Relaxed structures from a DFT study of W on Cu's site at the 1/2⟨110⟩ edge dislocation in Cu (Fm-3m)

They can include metastable forms and reference structures, such as a clean host or a free molecule. Learned potentials proposed many of the starting structures, and made any amorphous part.

The defect in the dipole's cell (Cu743W), relaxed in PBEsol with the first 502 atoms held:
744
Lattice="39.2928 0 0 0.0652 24.6673 2.1821 0 0 8.7284" pbc="T T T"
Cu 12.999 1.242 0.629
Cu 15.63 1.194 0.639
Cu 18.799 7.198 0.646
Cu 26.096 0.787 0.714
Cu 28.706 0.751 0.716
Cu 31.32 0.75 0.717
Cu 33.928 0.782 0.716
Cu 23.487 0.863 0.704
Cu 36.534 0.855 0.705
Cu 20.872 0.974 0.684
Cu 39.145 0.963 0.687
Cu 18.251 1.096 0.66
Cu 4.413 7.314 0.707
Cu 16.393 7.328 0.745
Cu 6.801 7.376 0.841
Cu 14.007 7.36 0.882
Cu 9.194 7.347 0.952
Cu 11.606 7.337 0.968
Cu 11.69 3.262 1.247
Cu 1.09 3.043 1.344
Cu 19.637 3.057 1.338
Cu 3.714 3.163 1.313
Cu 6.355 3.248 1.277
Cu 14.358 3.248 1.267
Cu 17.007 3.177 1.303
Cu 9.016 3.266 1.251
Cu 25.071 9.005 1.345
Cu 27.552 8.967 1.328
Cu 30.038 8.955 1.322
Cu 32.524 8.962 1.328
Cu 35.009 8.998 1.342
Cu 27.433 2.8 1.384
Cu 30.016 2.782 1.385
Cu 32.599 2.797 1.386
Cu 35.184 2.846 1.381
Cu 22.25 2.94 1.364
Cu 24.846 2.852 1.379
Cu 37.776 2.931 1.367
Cu 22.6 9.085 1.366
Cu 37.483 9.075 1.36
Cu 0.648 9.191 1.385
Cu 20.147 9.207 1.397
Cu 17.708 9.346 1.448
Cu 25.18 15.216 1.362
Cu 34.923 15.206 1.37
Cu 22.742 15.31 1.433
Cu 15.269 9.433 1.52
Cu 20.303 15.45 1.482
Cu 17.848 15.568 1.511
Cu 12.832 9.444 1.587
Cu 10.356 5.27 1.825
Cu 13.034 5.269 1.841
Cu 4.961 5.233 1.935
Cu 15.742 5.24 1.909
Cu 7.671 5.276 1.856
Cu 28.846 17.306 1.912
Cu 31.258 17.299 1.918
Cu 21.044 5.02 2.031
Cu 38.989 5.01 2.039
Cu 2.3 5.124 2.001
Cu 18.425 5.138 1.986
Cu 26.448 17.282 2.005
Cu 33.654 17.268 2.021
Cu 28.745 4.833 2.072
Cu 31.298 4.831 2.073
Cu 23.625 4.925 2.056
Cu 26.189 4.862 2.068
Cu 33.853 4.858 2.071
Cu 36.414 4.918 2.061
Cu 28.811 11.034 2.053
Cu 31.277 11.031 2.054
Cu 33.744 11.046 2.075
Cu 23.883 11.112 2.106
Cu 26.346 11.054 2.075
Cu 36.209 11.102 2.103
Cu 21.429 11.22 2.137
Cu 24.061 17.325 2.143
Cu 18.982 11.357 2.171
Cu 16.533 11.468 2.212
Cu 21.652 17.459 2.234
Cu 27.432 23.404 2.246
Cu 30.076 23.39 2.249
Cu 32.718 23.4 2.246
Cu 24.803 23.457 2.235
Cu 35.344 23.451 2.234
Cu 22.181 23.559 2.213
Cu 19.561 23.681 2.189
Cu 16.947 23.789 2.17
Cu 19.193 17.585 2.266
Cu 14.316 1.224 2.814
Cu 16.941 1.15 2.831
Cu 24.998 6.94 2.784
Cu 27.512 6.899 2.781
Cu 30.03 6.886 2.78
Cu 32.547 6.896 2.782
Cu 35.064 6.934 2.784
Cu 22.495 7.017 2.787
Cu 37.572 7.008 2.784
Cu 0.765 7.115 2.794
Cu 20.02 7.13 2.805
Cu 3.209 7.248 2.841
Cu 25.143 13.148 2.826
Cu 27.597 13.119 2.782
Cu 30.048 13.114 2.764
Cu 32.5 13.112 2.784
Cu 34.956 13.138 2.828
Cu 30.013 0.746 2.898
Cu 24.791 0.82 2.893
Cu 27.4 0.765 2.898
Cu 32.625 0.761 2.899
Cu 35.231 0.814 2.894
Cu 22.18 0.915 2.877
Cu 37.838 0.906 2.879
Cu 19.562 1.036 2.854
Cu 17.591 7.269 2.869
Cu 22.69 13.235 2.871
Cu 20.244 13.369 2.907
Cu 17.794 13.494 2.938
Cu 5.608 7.36 2.953
Cu 15.2 7.36 2.996
Cu 20.692 19.578 3.042
Cu 18.099 19.684 3.009
Cu 12.81 7.347 3.118
Cu 7.995 7.365 3.088
Cu 23.334 19.458 3.099
Cu 10.399 7.336 3.155
Cu 26.039 19.384 3.182
Cu 28.735 19.375 3.229
Cu 31.409 19.37 3.226
Cu 34.108 19.375 3.173
Cu 7.683 3.263 3.444
Cu 10.353 3.264 3.428
Cu 13.026 3.259 3.437
Cu 20.946 2.996 3.534
Cu 39.077 2.984 3.539
Cu 2.4 3.104 3.512
Cu 18.324 3.12 3.504
Cu 5.032 3.214 3.477
Cu 15.685 3.222 3.467
Cu 23.833 9.04 3.537
Cu 26.311 8.982 3.518
Cu 28.795 8.958 3.506
Cu 31.281 8.956 3.506
Cu 33.767 8.975 3.517
Cu 36.248 9.031 3.533
Cu 26.4 15.2 3.506
Cu 28.835 15.202 3.456
Cu 31.267 15.197 3.458
Cu 33.703 15.189 3.514
Cu 26.14 2.821 3.565
Cu 28.725 2.787 3.567
Cu 31.308 2.786 3.568
Cu 33.891 2.817 3.567
Cu 23.549 2.892 3.555
Cu 36.479 2.884 3.558
Cu 21.371 9.142 3.562
Cu 38.715 9.129 3.553
Cu 18.926 9.278 3.602
Cu 36.143 15.245 3.589
Cu 23.96 15.253 3.582
Cu 21.523 15.38 3.643
Cu 14.05 9.445 3.74
Cu 16.489 9.4 3.664
Cu 19.077 15.513 3.68
Cu 16.613 15.611 3.704
Cu 22.108 21.536 3.732
Cu 19.487 21.659 3.703
Cu 16.885 21.76 3.683
Cu 24.745 21.429 3.769
Cu 27.402 21.386 3.801
Cu 30.075 21.38 3.811
Cu 32.746 21.379 3.798
Cu 35.399 21.422 3.766
Cu 9.018 5.274 4.016
Cu 11.693 5.269 4.009
Cu 17.093 5.196 4.133
Cu 6.315 5.265 4.074
Cu 14.385 5.262 4.051
Cu 27.644 17.294 4.13
Cu 30.053 17.308 4.084
Cu 32.459 17.282 4.141
Cu 24.909 4.889 4.246
Cu 35.132 4.884 4.25
Cu 22.338 4.968 4.228
Cu 37.699 4.961 4.234
Cu 0.993 5.065 4.204
Cu 19.741 5.077 4.194
Cu 3.622 5.183 4.154
Cu 27.579 11.041 4.244
Cu 30.044 11.031 4.232
Cu 32.511 11.035 4.245
Cu 27.468 4.844 4.253
Cu 30.021 4.828 4.255
Cu 32.575 4.841 4.255
Cu 25.114 11.077 4.273
Cu 34.978 11.068 4.271
Cu 37.438 11.149 4.3
Cu 22.654 11.16 4.304
Cu 20.205 11.288 4.336
Cu 25.255 17.287 4.257
Cu 34.846 17.277 4.274
Cu 15.642 23.831 4.346
Cu 17.758 11.419 4.373
Cu 15.305 11.501 4.418
Cu 22.862 17.388 4.38
Cu 20.428 17.526 4.438
Cu 26.115 23.425 4.424
Cu 28.753 23.394 4.43
Cu 31.399 23.391 4.43
Cu 34.033 23.419 4.424
Cu 23.492 23.503 4.407
Cu 36.653 23.495 4.406
Cu 20.87 23.62 4.383
Cu 18.253 23.739 4.361
Cu 17.949 17.636 4.453
Cu 20.872 0.974 5.048
Cu 18.251 1.096 5.024
Cu 12.999 1.242 4.993
Cu 15.63 1.194 5.003
Cu 26.254 6.915 4.964
Cu 28.771 6.889 4.962
Cu 31.288 6.888 4.963
Cu 33.806 6.911 4.966
Cu 23.744 6.974 4.967
Cu 36.32 6.966 4.966
Cu 21.253 7.069 4.975
Cu 38.819 7.058 4.969
Cu 1.993 7.179 4.992
Cu 18.799 7.198 5.011
Cu 26.37 13.128 4.984
Cu 28.823 13.116 4.951
Cu 31.274 13.112 4.952
Cu 33.728 13.119 4.987
Cu 23.916 13.183 5.031
Cu 36.183 13.174 5.033
Cu 26.096 0.787 5.079
Cu 28.706 0.751 5.08
Cu 31.32 0.75 5.081
Cu 33.928 0.782 5.08
Cu 23.487 0.863 5.068
Cu 36.534 0.855 5.07
Cu 39.145 0.963 5.051
Cu 4.413 7.314 5.071
Cu 16.393 7.328 5.109
Cu 21.467 13.3 5.072
Cu 19.02 13.436 5.105
Cu 16.565 13.54 5.136
Cu 6.801 7.376 5.206
Cu 14.007 7.36 5.246
Cu 22.005 19.517 5.248
Cu 19.391 19.634 5.205
Cu 16.812 19.727 5.182
Cu 9.194 7.347 5.316
Cu 11.606 7.337 5.332
Cu 24.681 19.411 5.322
Cu 35.464 19.403 5.313
Cu 27.392 19.376 5.395
Cu 30.071 19.374 5.415
Cu 32.754 19.367 5.389
Cu 6.355 3.248 5.641
Cu 14.358 3.248 5.632
Cu 9.016 3.266 5.615
Cu 11.69 3.262 5.612
Cu 30.051 15.202 5.632
Cu 27.433 2.8 5.749
Cu 35.184 2.846 5.746
Cu 22.25 2.94 5.728
Cu 24.846 2.852 5.743
Cu 37.776 2.931 5.731
Cu 1.09 3.043 5.708
Cu 19.637 3.057 5.702
Cu 3.714 3.163 5.677
Cu 17.007 3.177 5.668
Cu 25.071 9.005 5.709
Cu 27.552 8.967 5.693
Cu 30.038 8.955 5.686
Cu 32.524 8.962 5.692
Cu 35.009 8.998 5.707
Cu 22.6 9.085 5.73
Cu 37.483 9.075 5.724
Cu 25.18 15.216 5.727
Cu 27.619 15.199 5.657
Cu 32.484 15.189 5.662
Cu 34.923 15.206 5.734
Cu 30.016 2.782 5.75
Cu 32.599 2.797 5.75
Cu 0.648 9.191 5.75
Cu 20.147 9.207 5.761
Cu 17.708 9.346 5.812
Cu 22.742 15.31 5.798
Cu 20.303 15.45 5.846
Cu 15.269 9.433 5.884
Cu 17.848 15.568 5.875
Cu 23.424 21.477 5.933
Cu 20.795 21.598 5.898
Cu 18.184 21.713 5.874
Cu 12.832 9.444 5.951
Cu 26.071 21.399 5.969
Cu 28.737 21.382 5.991
Cu 31.411 21.378 5.99
Cu 34.075 21.391 5.966
Cu 7.671 5.276 6.22
Cu 10.356 5.27 6.189
Cu 13.034 5.268 6.205
Cu 18.425 5.138 6.35
Cu 4.961 5.233 6.299
Cu 15.742 5.24 6.273
Cu 28.846 17.306 6.276
Cu 31.258 17.299 6.282
Cu 28.745 4.833 6.436
Cu 31.298 4.831 6.437
Cu 23.625 4.925 6.421
Cu 26.189 4.862 6.432
Cu 33.853 4.858 6.435
Cu 36.414 4.918 6.425
Cu 21.044 5.02 6.395
Cu 38.989 5.01 6.403
Cu 2.3 5.124 6.365
Cu 28.811 11.034 6.417
Cu 31.277 11.031 6.418
Cu 33.744 11.046 6.439
Cu 26.346 11.054 6.439
Cu 26.448 17.282 6.369
Cu 33.654 17.268 6.385
Cu 23.883 11.112 6.471
Cu 36.209 11.102 6.468
Cu 21.429 11.22 6.501
Cu 18.982 11.357 6.535
Cu 24.061 17.325 6.507
Cu 16.947 23.789 6.534
Cu 16.533 11.468 6.577
Cu 21.652 17.459 6.599
Cu 19.193 17.585 6.631
Cu 27.432 23.404 6.61
Cu 30.076 23.39 6.613
Cu 32.718 23.4 6.61
Cu 24.803 23.457 6.599
Cu 35.344 23.451 6.598
Cu 22.181 23.559 6.577
Cu 19.561 23.681 6.553
Cu 24.998 6.94 7.148
Cu 27.512 6.899 7.145
Cu 30.03 6.886 7.144
Cu 32.547 6.896 7.146
Cu 35.064 6.934 7.148
Cu 37.572 7.008 7.148
Cu 27.597 13.119 7.146
Cu 30.049 13.114 7.128
Cu 32.5 13.112 7.148
Cu 22.18 0.915 7.241
Cu 37.838 0.906 7.243
Cu 19.562 1.036 7.218
Cu 14.316 1.224 7.178
Cu 16.941 1.15 7.195
Cu 22.495 7.017 7.151
Cu 0.765 7.115 7.157
Cu 20.02 7.13 7.168
Cu 3.209 7.248 7.204
Cu 17.591 7.269 7.233
Cu 25.143 13.148 7.19
Cu 34.956 13.138 7.192
Cu 22.69 13.235 7.235
Cu 30.013 0.746 7.262
Cu 24.791 0.82 7.256
Cu 27.4 0.765 7.262
Cu 32.625 0.761 7.263
Cu 35.231 0.814 7.258
Cu 5.608 7.36 7.316
Cu 20.244 13.369 7.271
Cu 17.794 13.494 7.303
Cu 15.2 7.36 7.36
Cu 20.692 19.578 7.406
Cu 18.099 19.684 7.374
Cu 10.399 7.336 7.519
Cu 12.809 7.347 7.482
Cu 7.995 7.365 7.452
Cu 26.039 19.384 7.546
Cu 34.108 19.375 7.537
Cu 23.334 19.458 7.463
Cu 28.735 19.375 7.593
Cu 31.409 19.37 7.59
Cu 5.032 3.214 7.841
Cu 15.685 3.222 7.83
Cu 7.683 3.263 7.808
Cu 10.353 3.264 7.792
Cu 13.026 3.259 7.801
Cu 28.835 15.202 7.82
Cu 31.267 15.197 7.823
Cu 26.14 2.821 7.929
Cu 28.725 2.787 7.931
Cu 31.308 2.786 7.932
Cu 33.891 2.817 7.931
Cu 23.549 2.892 7.919
Cu 36.479 2.884 7.921
Cu 20.946 2.996 7.898
Cu 39.077 2.984 7.902
Cu 2.4 3.104 7.875
Cu 18.324 3.12 7.868
Cu 23.833 9.04 7.901
Cu 26.311 8.982 7.882
Cu 28.795 8.958 7.869
Cu 31.281 8.956 7.869
Cu 33.767 8.975 7.881
Cu 36.248 9.031 7.896
Cu 21.371 9.142 7.926
Cu 38.715 9.129 7.917
Cu 26.4 15.2 7.871
Cu 33.703 15.189 7.878
Cu 23.96 15.253 7.947
Cu 18.926 9.278 7.965
Cu 16.489 9.4 8.028
Cu 36.143 15.245 7.954
Cu 21.523 15.379 8.007
Cu 19.077 15.513 8.045
Cu 16.885 21.76 8.048
Cu 14.05 9.445 8.104
Cu 16.613 15.611 8.069
Cu 24.745 21.429 8.134
Cu 35.399 21.422 8.13
Cu 22.108 21.536 8.097
Cu 19.487 21.659 8.067
Cu 27.402 21.386 8.165
Cu 30.075 21.38 8.176
Cu 32.746 21.379 8.162
Cu 6.315 5.265 8.438
Cu 9.018 5.274 8.38
Cu 11.693 5.269 8.373
Cu 14.385 5.262 8.414
Cu 30.053 17.308 8.448
Cu 3.622 5.183 8.518
Cu 17.093 5.196 8.497
Cu 27.644 17.294 8.494
Cu 32.459 17.282 8.506
Cu 27.468 4.844 8.616
Cu 30.021 4.828 8.618
Cu 32.575 4.841 8.619
Cu 24.909 4.889 8.609
Cu 35.132 4.884 8.613
Cu 22.338 4.968 8.592
Cu 37.699 4.961 8.597
Cu 0.993 5.065 8.568
Cu 19.741 5.077 8.558
Cu 27.579 11.041 8.608
Cu 30.044 11.031 8.596
Cu 32.511 11.035 8.608
Cu 25.114 11.077 8.637
Cu 34.978 11.068 8.635
Cu 25.255 17.287 8.622
Cu 34.846 17.277 8.638
Cu 37.438 11.149 8.663
Cu 22.654 11.16 8.668
Cu 20.205 11.288 8.699
Cu 17.758 11.419 8.737
Cu 22.862 17.388 8.744
Cu 20.87 23.62 8.748
Cu 18.253 23.739 8.725
Cu 15.642 23.831 8.711
Cu 15.305 11.501 8.782
Cu 20.428 17.526 8.803
Cu 17.949 17.636 8.818
Cu 26.115 23.425 8.789
Cu 28.753 23.394 8.795
Cu 31.399 23.391 8.795
Cu 34.033 23.419 8.789
Cu 23.492 23.503 8.771
Cu 36.653 23.495 8.771
Cu 26.254 6.915 9.328
Cu 28.771 6.889 9.326
Cu 31.288 6.888 9.327
Cu 33.806 6.911 9.329
Cu 23.744 6.974 9.331
Cu 36.32 6.966 9.33
Cu 21.253 7.069 9.338
Cu 38.819 7.058 9.332
Cu 26.37 13.128 9.349
Cu 28.823 13.116 9.315
Cu 31.274 13.112 9.317
Cu 1.993 7.179 9.356
Cu 33.728 13.119 9.352
Cu 23.916 13.183 9.396
Cu 36.183 13.174 9.398
Cu 21.467 13.3 9.436
Cu 19.02 13.436 9.47
Cu 16.565 13.54 9.501
Cu 16.812 19.727 9.546
Cu 22.005 19.517 9.613
Cu 19.391 19.634 9.57
Cu 24.681 19.411 9.687
Cu 35.464 19.403 9.677
Cu 27.392 19.376 9.76
Cu 30.071 19.374 9.78
Cu 32.754 19.367 9.753
Cu 27.619 15.199 10.022
Cu 30.051 15.202 9.997
Cu 32.484 15.189 10.027
Cu 18.184 21.713 10.239
Cu 26.071 21.399 10.334
Cu 34.075 21.391 10.331
Cu 23.424 21.477 10.297
Cu 20.795 21.598 10.263
Cu 28.737 21.382 10.356
Cu 31.411 21.378 10.355
Cu 5.089 1.187 0.642
Cu 7.713 1.242 0.629
Cu 10.354 1.256 0.626
Cu 2.469 1.085 0.664
Cu 3.089 9.327 1.432
Cu 37.359 15.302 1.439
Cu 5.527 9.43 1.5
Cu 0.504 15.439 1.485
Cu 2.959 15.558 1.513
Cu 5.435 15.636 1.545
Cu 15.378 15.643 1.532
Cu 12.898 15.678 1.546
Cu 10.4 9.441 1.608
Cu 7.966 9.452 1.573
Cu 7.925 15.676 1.56
Cu 10.413 15.689 1.553
Cu 38.663 11.206 2.131
Cu 6.505 23.866 2.15
Cu 1.817 11.342 2.163
Cu 4.266 11.458 2.206
Cu 36.039 17.319 2.158
Cu 38.45 17.452 2.244
Cu 37.96 23.551 2.214
Cu 1.286 23.67 2.192
Cu 3.899 23.782 2.169
Cu 9.114 23.896 2.156
Cu 11.729 23.895 2.161
Cu 14.34 23.864 2.162
Cu 6.721 11.51 2.258
Cu 9.175 11.53 2.288
Cu 11.626 11.529 2.29
Cu 14.079 11.517 2.259
Cu 1.617 17.576 2.272
Cu 4.096 17.669 2.276
Cu 6.637 17.729 2.275
Cu 14.195 17.732 2.276
Cu 16.701 17.677 2.273
Cu 9.182 17.755 2.277
Cu 11.681 17.756 2.278
Cu 3.78 1.139 2.834
Cu 6.399 1.223 2.814
Cu 9.031 1.252 2.807
Cu 11.678 1.252 2.808
Cu 1.159 1.024 2.857
Cu 37.407 13.225 2.871
Cu 0.558 13.355 2.904
Cu 3.007 13.481 2.938
Cu 5.469 13.566 2.973
Cu 7.938 13.603 3
Cu 10.407 13.609 3.008
Cu 12.872 13.602 2.995
Cu 15.335 13.571 2.969
Cu 0.141 19.569 3.041
Cu 2.731 19.675 3.009
Cu 5.302 19.757 2.977
Cu 7.868 19.803 2.972
Cu 10.424 19.817 2.987
Cu 12.978 19.805 2.989
Cu 15.533 19.761 2.994
Cu 36.803 19.451 3.093
Cu 1.869 9.257 3.586
Cu 4.308 9.386 3.645
Cu 38.575 15.37 3.647
Cu 6.747 9.445 3.723
Cu 1.725 15.5 3.682
Cu 4.188 15.597 3.703
Cu 6.679 15.657 3.728
Cu 9.176 15.679 3.732
Cu 11.66 15.683 3.732
Cu 14.14 15.664 3.722
Cu 38.03 21.529 3.732
Cu 1.355 21.648 3.704
Cu 3.956 21.753 3.68
Cu 6.545 21.836 3.652
Cu 14.298 21.829 3.676
Cu 9.128 21.859 3.668
Cu 11.712 21.858 3.674
Cu 9.184 9.445 3.779
Cu 11.617 9.437 3.785
Cu 0.594 11.273 4.329
Cu 5.203 23.826 4.341
Cu 7.809 23.882 4.335
Cu 10.421 23.9 4.34
Cu 13.033 23.883 4.342
Cu 3.037 11.396 4.364
Cu 5.492 11.492 4.41
Cu 37.239 17.383 4.393
Cu 0.381 17.516 4.442
Cu 5.358 17.701 4.425
Cu 7.917 17.743 4.425
Cu 39.271 23.609 4.384
Cu 2.594 23.729 4.362
Cu 7.949 11.524 4.455
Cu 10.405 11.518 4.474
Cu 12.852 11.525 4.46
Cu 2.853 17.624 4.461
Cu 12.939 17.747 4.455
Cu 15.448 17.709 4.457
Cu 10.433 17.755 4.464
Cu 2.47 1.084 5.027
Cu 5.088 1.188 5.006
Cu 7.713 1.244 4.992
Cu 10.354 1.256 4.989
Cu 38.63 13.289 5.071
Cu 1.78 13.421 5.104
Cu 4.23 13.513 5.132
Cu 6.586 19.811 5.144
Cu 6.703 13.575 5.167
Cu 9.18 13.591 5.184
Cu 11.64 13.607 5.187
Cu 14.103 13.592 5.166
Cu 38.129 19.509 5.244
Cu 1.443 19.624 5.204
Cu 4.018 19.721 5.176
Cu 9.147 19.814 5.163
Cu 11.698 19.813 5.169
Cu 14.253 19.786 5.172
Cu 3.089 9.326 5.796
Cu 37.359 15.303 5.804
Cu 7.84 21.856 5.847
Cu 5.526 9.429 5.864
Cu 7.967 9.451 5.938
Cu 0.503 15.439 5.851
Cu 2.953 15.552 5.876
Cu 5.419 15.605 5.888
Cu 7.94 15.646 5.904
Cu 15.378 15.643 5.896
Cu 10.419 15.683 5.916
Cu 12.899 15.678 5.911
Cu 36.716 21.471 5.931
Cu 39.34 21.59 5.897
Cu 2.656 21.705 5.874
Cu 5.249 21.803 5.852
Cu 13.006 21.849 5.854
Cu 15.591 21.8 5.861
Cu 10.421 21.864 5.853
Cu 10.4 9.44 5.973
Cu 38.664 11.207 6.496
Cu 1.818 11.341 6.529
Cu 36.033 17.318 6.522
Cu 3.898 23.783 6.534
Cu 6.506 23.865 6.519
Cu 9.115 23.897 6.521
Cu 11.728 23.896 6.523
Cu 14.339 23.863 6.525
Cu 4.265 11.456 6.57
Cu 6.72 11.511 6.618
Cu 14.079 11.518 6.624
Cu 38.441 17.452 6.608
Cu 1.595 17.576 6.636
Cu 4.08 17.67 6.64
W 6.637 17.73 6.641
Cu 14.202 17.732 6.64
Cu 16.706 17.677 6.637
Cu 9.198 17.757 6.641
Cu 11.703 17.756 6.642
Cu 37.961 23.551 6.577
Cu 1.286 23.671 6.554
Cu 9.175 11.527 6.652
Cu 11.626 11.527 6.655
Cu 1.156 1.027 7.224
Cu 3.78 1.14 7.198
Cu 6.399 1.226 7.176
Cu 9.03 1.253 7.172
Cu 11.682 1.256 7.176
Cu 37.407 13.226 7.235
Cu 0.56 13.356 7.272
Cu 3.01 13.482 7.302
Cu 5.469 13.556 7.337
Cu 15.335 13.571 7.333
Cu 7.938 13.593 7.365
Cu 10.404 13.611 7.371
Cu 12.87 13.603 7.362
Cu 0.14 19.569 7.404
Cu 2.722 19.681 7.375
Cu 5.28 19.786 7.364
Cu 7.89 19.838 7.36
Cu 10.433 19.824 7.352
Cu 12.978 19.805 7.352
Cu 15.532 19.761 7.357
Cu 36.803 19.45 7.455
Cu 1.869 9.258 7.952
Cu 4.307 9.387 8.01
Cu 38.577 15.371 8.012
Cu 1.731 15.505 8.048
Cu 6.544 21.837 8.032
Cu 14.298 21.828 8.04
Cu 9.145 21.88 8.039
Cu 11.718 21.863 8.038
Cu 6.747 9.448 8.086
Cu 9.184 9.447 8.144
Cu 4.195 15.603 8.074
Cu 6.679 15.632 8.112
Cu 9.169 15.686 8.102
Cu 11.654 15.687 8.098
Cu 14.138 15.665 8.086
Cu 38.03 21.528 8.096
Cu 1.349 21.652 8.068
Cu 3.939 21.771 8.051
Cu 11.616 9.44 8.151
Cu 0.596 11.274 8.694
Cu 3.04 11.404 8.73
Cu 39.27 23.61 8.749
Cu 2.585 23.739 8.729
Cu 5.202 23.827 8.708
Cu 7.809 23.884 8.701
Cu 10.429 23.911 8.708
Cu 13.035 23.884 8.707
Cu 5.493 11.495 8.776
Cu 7.948 11.526 8.821
Cu 10.401 11.528 8.84
Cu 12.85 11.526 8.825
Cu 37.239 17.383 8.756
Cu 0.38 17.518 8.813
Cu 2.852 17.63 8.817
Cu 12.939 17.748 8.827
Cu 15.448 17.71 8.82
Cu 10.434 17.762 8.82
Cu 5.356 17.707 8.855
Cu 7.917 17.75 8.856
Cu 38.63 13.289 9.435
Cu 1.785 13.425 9.468
Cu 4.24 13.532 9.501
Cu 6.703 13.576 9.545
Cu 14.103 13.592 9.53
Cu 4.008 19.725 9.548
Cu 6.586 19.787 9.526
Cu 9.156 19.82 9.535
Cu 11.705 19.817 9.536
Cu 14.255 19.788 9.536
Cu 9.17 13.611 9.552
Cu 11.635 13.611 9.55
Cu 38.125 19.51 9.609
Cu 1.435 19.626 9.571
Cu 2.651 21.707 10.239
Cu 5.249 21.794 10.215
Cu 7.839 21.847 10.21
Cu 15.591 21.8 10.225
Cu 10.426 21.866 10.218
Cu 13.008 21.85 10.223
Cu 36.715 21.471 10.295
Cu 39.338 21.591 10.265
